Relaxed structures: Fm-3m Ni(100) on Pm-3m SrHg(100)

5 cells of Ni(100) on 2 of SrHg(100), with [031] along [011]; the film is strained by +1.8% and +1.8% in the plane and −2.0% along its normal. The learned potential PET-MAD placed the film on the substrate, for up to three pairs of terminations. DFT then relaxed up to 6 Å on each side of the interface, with the rest of the substrate held and the rest of the film rigid, and the same atoms of each slab alone.

The interface (6 Hg, 35 Ni and 6 Sr atoms), relaxed in r2SCAN+rVV10:
47
Lattice="3.9486 3.9486 0 -3.9486 3.9486 0 0 0 34.56" pbc="T T F"
Sr 0.001 3.946 6.624
Sr 0.001 7.894 6.624
Hg -1.974 1.975 8.484
Hg 1.975 1.975 8.484
Sr -3.948 3.947 10.511
Sr 0.001 3.947 10.511
Hg -2.059 2.199 12.525
Hg -1.897 5.693 12.525
Sr 0.239 3.845 14.394
Sr 3.697 4.044 14.389
Hg -2.141 2.361 15.791
Hg -1.824 5.528 15.79
Ni -0.781 3.552 17.74
Ni -3.188 4.333 17.739
Ni -0.01 5.917 17.728
Ni 1.539 2.826 17.845
Ni 2.389 5.058 17.844
Ni -0.01 1.968 19.434
Ni -2.378 2.764 19.423
Ni -1.591 5.12 19.423
Ni 3.172 3.523 19.451
Ni 0.756 4.362 19.452
Ni 1.567 2.757 21.129
Ni -0.803 3.548 21.136
Ni -3.166 4.337 21.136
Ni 2.361 5.128 21.13
Ni -0.01 5.917 21.143
Ni -0.01 1.968 22.83
Ni -2.38 2.758 22.83
Ni 3.149 3.547 22.83
Ni 0.779 4.337 22.83
Ni -1.59 5.127 22.83
Ni 1.569 2.758 24.53
Ni -0.8 3.547 24.53
Ni -3.169 4.337 24.53
Ni 2.359 5.127 24.53
Ni -0.01 5.917 24.53
Ni -0.01 1.968 26.229
Ni -2.38 2.758 26.229
Ni 3.149 3.547 26.229
Ni 0.779 4.337 26.229
Ni -1.59 5.127 26.229
Ni 1.569 2.758 27.93
Ni -0.8 3.547 27.93
Ni -3.169 4.337 27.93
Ni 2.359 5.127 27.93
Ni -0.01 5.917 27.93

The slab of Pm-3m SrHg(100) alone (6 Hg and 6 Sr atoms), relaxed in r2SCAN+rVV10:
12
Lattice="3.9486 3.9486 0 -3.9486 3.9486 0 0 0 23.04" pbc="T T F"
Sr 0.001 3.946 6.682
Sr 0.001 7.894 6.682
Hg -1.974 1.975 8.541
Hg 1.975 1.975 8.541
Sr -3.948 3.947 10.568
Sr 0.001 3.947 10.568
Hg -1.974 5.922 12.563
Hg 1.974 5.922 12.563
Sr -0.001 3.946 14.531
Sr -0.001 7.894 14.531
Hg 1.971 1.971 16.408
Hg 1.971 5.919 16.408

The strained slab of Fm-3m Ni(100) alone (35 Ni atoms), relaxed in r2SCAN+rVV10:
35
Lattice="3.9486 3.9486 0 -3.9486 3.9486 0 0 0 24" pbc="T T F"
Ni 1.568 2.758 6.963
Ni -0.801 3.548 6.963
Ni -3.17 4.338 6.963
Ni 2.358 5.128 6.963
Ni -0.011 5.917 6.963
Ni -0.011 1.969 8.59
Ni -2.38 2.759 8.59
Ni 3.148 3.548 8.59
Ni 0.779 4.338 8.59
Ni -1.591 5.128 8.59
Ni 1.568 2.759 10.306
Ni -0.801 3.548 10.306
Ni -3.17 4.338 10.306
Ni 2.358 5.128 10.306
Ni -0.011 5.917 10.306
Ni -0.011 1.969 12
Ni -2.38 2.759 12
Ni 3.148 3.548 12
Ni 0.779 4.338 12
Ni -1.591 5.128 12
Ni 1.568 2.758 13.7
Ni -0.801 3.548 13.7
Ni -3.17 4.338 13.7
Ni 2.358 5.128 13.7
Ni -0.011 5.917 13.7
Ni -0.011 1.969 15.4
Ni -2.38 2.759 15.4
Ni 3.148 3.548 15.4
Ni 0.779 4.338 15.4
Ni -1.591 5.128 15.4
Ni 1.568 2.758 17.1
Ni -0.801 3.548 17.1
Ni -3.17 4.338 17.1
Ni 2.358 5.128 17.1
Ni -0.011 5.917 17.1

The interface (6 Hg, 35 Ni and 6 Sr atoms), relaxed in r2SCAN+rVV10:
47
Lattice="3.9486 3.9486 0 -3.9486 3.9486 0 0 0 35.84" pbc="T T F"
Hg -1.974 5.918 6.71
Hg 1.974 5.918 6.71
Sr 0 3.946 8.584
Sr -0.001 7.895 8.584
Hg -1.973 1.978 10.53
Hg 1.976 1.978 10.53
Sr -0.002 0.007 12.509
Sr 0.003 3.954 12.512
Hg -1.976 1.991 14.399
Hg -1.97 5.921 14.414
Sr -0.011 0.012 16.436
Sr 0.025 3.951 16.442
Ni 1.704 2.02 18.872
Ni -0.684 2.786 18.986
Ni -3.005 3.59 19.03
Ni 2.466 4.401 18.969
Ni 0.13 5.218 19.003
Ni 0.141 1.232 20.606
Ni 0.906 3.582 20.598
Ni -1.442 4.411 20.616
Ni 1.707 5.96 20.647
Ni -0.691 6.778 20.611
Ni 1.703 2.025 22.325
Ni -0.662 2.812 22.321
Ni -3.033 3.605 22.318
Ni 2.493 4.39 22.322
Ni 0.122 5.183 22.32
Ni 0.125 1.234 24.013
Ni 0.914 3.603 24.013
Ni -1.455 4.393 24.013
Ni 1.704 5.972 24.013
Ni -0.665 6.762 24.013
Ni 1.704 2.024 25.713
Ni -0.665 2.813 25.713
Ni -3.034 3.603 25.713
Ni 2.494 4.393 25.713
Ni 0.125 5.183 25.713
Ni 0.125 1.234 27.413
Ni 0.914 3.603 27.413
Ni -1.455 4.393 27.413
Ni 1.704 5.972 27.413
Ni -0.665 6.762 27.413
Ni 1.704 2.024 29.113
Ni -0.665 2.813 29.113
Ni -3.034 3.603 29.113
Ni 2.494 4.393 29.113
Ni 0.125 5.183 29.113

The slab of Pm-3m SrHg(100) alone (6 Hg and 6 Sr atoms), relaxed in r2SCAN+rVV10:
12
Lattice="3.9486 3.9486 0 -3.9486 3.9486 0 0 0 23.04" pbc="T T F"
Hg -1.974 5.918 6.684
Hg 1.974 5.918 6.684
Sr 0 3.946 8.558
Sr -0.001 7.895 8.558
Hg -1.973 1.978 10.505
Hg 1.976 1.978 10.505
Sr 0.002 0.003 12.521
Sr 0.001 3.951 12.522
Hg -1.973 1.977 14.514
Hg 1.976 1.977 14.513
Sr 0.002 0.003 16.349
Sr 0.002 3.951 16.35
